Relaxed structures: Fm-3m LiF(100) on Pm-3m TlCl(100)

4 cells of LiF(100) on 2 of TlCl(100), with [01-1] along [011]; the film is strained by −4.3% and −4.3% in the plane and +3.4% along its normal. The learned potential PET-MAD placed the film on the substrate, for up to three pairs of terminations. DFT then relaxed up to 6 Å on each side of the interface, with the rest of the substrate held and the rest of the film rigid, and the same atoms of each slab alone.

The interface (10 Cl, 36 F, 36 Li and 10 Tl atoms), relaxed in r2SCAN+rVV10:
92
Lattice="3.7962 3.7962 0 -3.7962 3.7962 0 0 0 51.2" pbc="T T F"
Tl -3.793 3.794 6.835
Cl -1.891 1.905 8.328
Cl -1.9 5.69 8.327
Tl 0 3.799 10.015
Tl 3.794 3.797 10.55
Cl -1.898 1.898 12.225
Cl 1.898 1.898 12.225
Tl 0 0 14.124
Tl 0 3.796 14.124
Cl -1.898 1.898 16.022
Cl 1.898 1.898 16.022
Tl 0 0 17.92
Tl 0 3.796 17.92
Cl -1.883 5.674 19.822
Cl 1.909 5.677 19.821
Tl 0.016 3.77 21.494
Tl 0.022 7.558 22.013
Cl -1.848 5.631 23.674
Cl 1.927 5.649 23.677
Tl 0.046 3.733 25.065
F 0.326 1.514 27.912
F -1.569 3.41 27.905
F 2.222 3.41 27.907
Li -1.576 5.312 27.945
F 0.326 5.306 27.907
Li 2.227 5.305 27.935
Li 0.327 7.205 27.918
Li 0.333 3.404 28.041
Li 0.328 1.501 29.965
Li -1.577 3.405 29.981
F 0.329 3.407 29.989
Li 2.234 3.407 29.975
F -1.57 5.305 29.981
Li 0.329 5.313 29.98
F 2.226 5.305 29.981
F 0.329 7.203 29.983
F 0.33 1.507 32.038
F -1.569 3.405 32.036
Li 0.331 3.404 32.04
F 2.229 3.405 32.037
Li -1.569 5.303 32.036
F 0.33 5.303 32.036
Li 2.229 5.302 32.037
Li 0.329 7.203 32.042
Li 0.331 1.505 34.09
Li -1.567 3.403 34.09
F 0.331 3.403 34.09
Li 2.229 3.404 34.09
F -1.567 5.301 34.09
Li 0.331 5.301 34.09
F 2.229 5.301 34.09
F 0.331 7.2 34.09
F 0.331 1.505 36.141
F -1.567 3.403 36.141
Li 0.331 3.403 36.141
F 2.229 3.404 36.141
Li -1.567 5.301 36.141
F 0.331 5.301 36.141
Li 2.229 5.301 36.141
Li 0.331 7.2 36.141
Li 0.331 1.505 38.191
Li -1.567 3.403 38.191
F 0.331 3.403 38.191
Li 2.229 3.404 38.191
F -1.567 5.301 38.191
Li 0.331 5.301 38.191
F 2.229 5.301 38.191
F 0.331 7.2 38.191
F 0.331 1.505 40.242
F -1.567 3.403 40.242
Li 0.331 3.403 40.242
F 2.229 3.404 40.242
Li -1.567 5.301 40.242
F 0.331 5.301 40.242
Li 2.229 5.301 40.242
Li 0.331 7.2 40.242
Li 0.334 1.504 42.305
Li -1.564 3.403 42.305
F 0.333 3.403 42.303
Li 2.232 3.403 42.305
F -1.565 5.301 42.303
Li 0.334 5.301 42.305
F 2.232 5.301 42.303
F 0.333 7.2 42.303
Li 0.334 3.401 44.304
Li -1.564 5.299 44.304
Li 2.232 5.299 44.304
Li 0.334 7.197 44.304
F 0.334 1.505 44.387
F -1.564 3.403 44.387
F 2.232 3.404 44.387
F 0.334 5.302 44.387

The slab of Pm-3m TlCl(100) alone (10 Cl and 10 Tl atoms), relaxed in r2SCAN+rVV10:
20
Lattice="3.7962 3.7962 0 -3.7962 3.7962 0 0 0 32" pbc="T T F"
Tl -3.793 3.794 6.802
Cl -1.891 1.905 8.295
Cl -1.9 5.69 8.294
Tl 0 3.799 9.982
Tl 3.794 3.797 10.517
Cl -1.898 1.898 12.192
Cl 1.898 1.898 12.192
Tl 0 0 14.091
Tl 0 3.796 14.091
Cl -1.898 1.898 15.989
Cl 1.898 1.898 15.989
Tl 0 0 17.887
Tl 0 3.796 17.887
Cl -1.899 5.693 19.799
Cl 1.898 5.692 19.8
Tl 0 3.792 21.48
Tl 0 7.587 22.018
Cl -1.898 5.689 23.686
Cl 1.898 5.689 23.687
Tl 0.001 3.791 25.14

The strained slab of Fm-3m LiF(100) alone (36 F and 36 Li atoms), relaxed in r2SCAN+rVV10:
72
Lattice="3.7962 3.7962 0 -3.7962 3.7962 0 0 0 30.24" pbc="T T F"
F 0.341 1.494 6.892
F -1.557 3.392 6.892
F 2.239 3.392 6.892
F 0.341 5.29 6.892
Li 0.341 3.391 6.951
Li -1.557 5.289 6.951
Li 2.24 5.289 6.951
Li 0.341 7.187 6.951
Li 0.34 1.493 8.955
Li -1.558 3.392 8.955
F 0.34 3.392 8.967
Li 2.238 3.392 8.955
F -1.558 5.29 8.967
Li 0.34 5.29 8.955
F 2.238 5.29 8.967
F 0.34 7.188 8.967
F 0.339 1.495 11.018
F -1.559 3.393 11.018
Li 0.339 3.392 11.018
F 2.237 3.393 11.018
Li -1.559 5.29 11.018
F 0.339 5.291 11.018
Li 2.237 5.29 11.018
Li 0.339 7.188 11.018
Li 0.338 1.495 13.069
Li -1.56 3.393 13.069
F 0.338 3.393 13.069
Li 2.236 3.393 13.069
F -1.56 5.291 13.069
Li 0.338 5.291 13.069
F 2.236 5.292 13.069
F 0.338 7.19 13.069
F 0.338 1.495 15.12
F -1.56 3.393 15.12
Li 0.338 3.393 15.12
F 2.236 3.393 15.12
Li -1.56 5.291 15.12
F 0.338 5.291 15.12
Li 2.236 5.292 15.12
Li 0.338 7.19 15.12
Li 0.338 1.495 17.171
Li -1.56 3.393 17.171
F 0.338 3.393 17.171
Li 2.236 3.393 17.171
F -1.56 5.291 17.171
Li 0.338 5.291 17.171
F 2.236 5.292 17.171
F 0.338 7.19 17.171
F 0.338 1.495 19.221
F -1.56 3.393 19.221
Li 0.338 3.393 19.221
F 2.236 3.393 19.221
Li -1.56 5.291 19.221
F 0.338 5.291 19.221
Li 2.236 5.292 19.221
Li 0.338 7.19 19.221
Li 0.341 1.494 21.284
Li -1.557 3.393 21.284
F 0.341 3.393 21.282
Li 2.239 3.393 21.284
F -1.558 5.291 21.282
Li 0.341 5.291 21.284
F 2.239 5.292 21.282
F 0.341 7.19 21.282
Li 0.341 3.391 23.283
Li -1.557 5.289 23.283
Li 2.24 5.289 23.283
Li 0.341 7.187 23.283
F 0.341 1.495 23.366
F -1.557 3.393 23.366
F 2.239 3.394 23.366
F 0.341 5.292 23.366
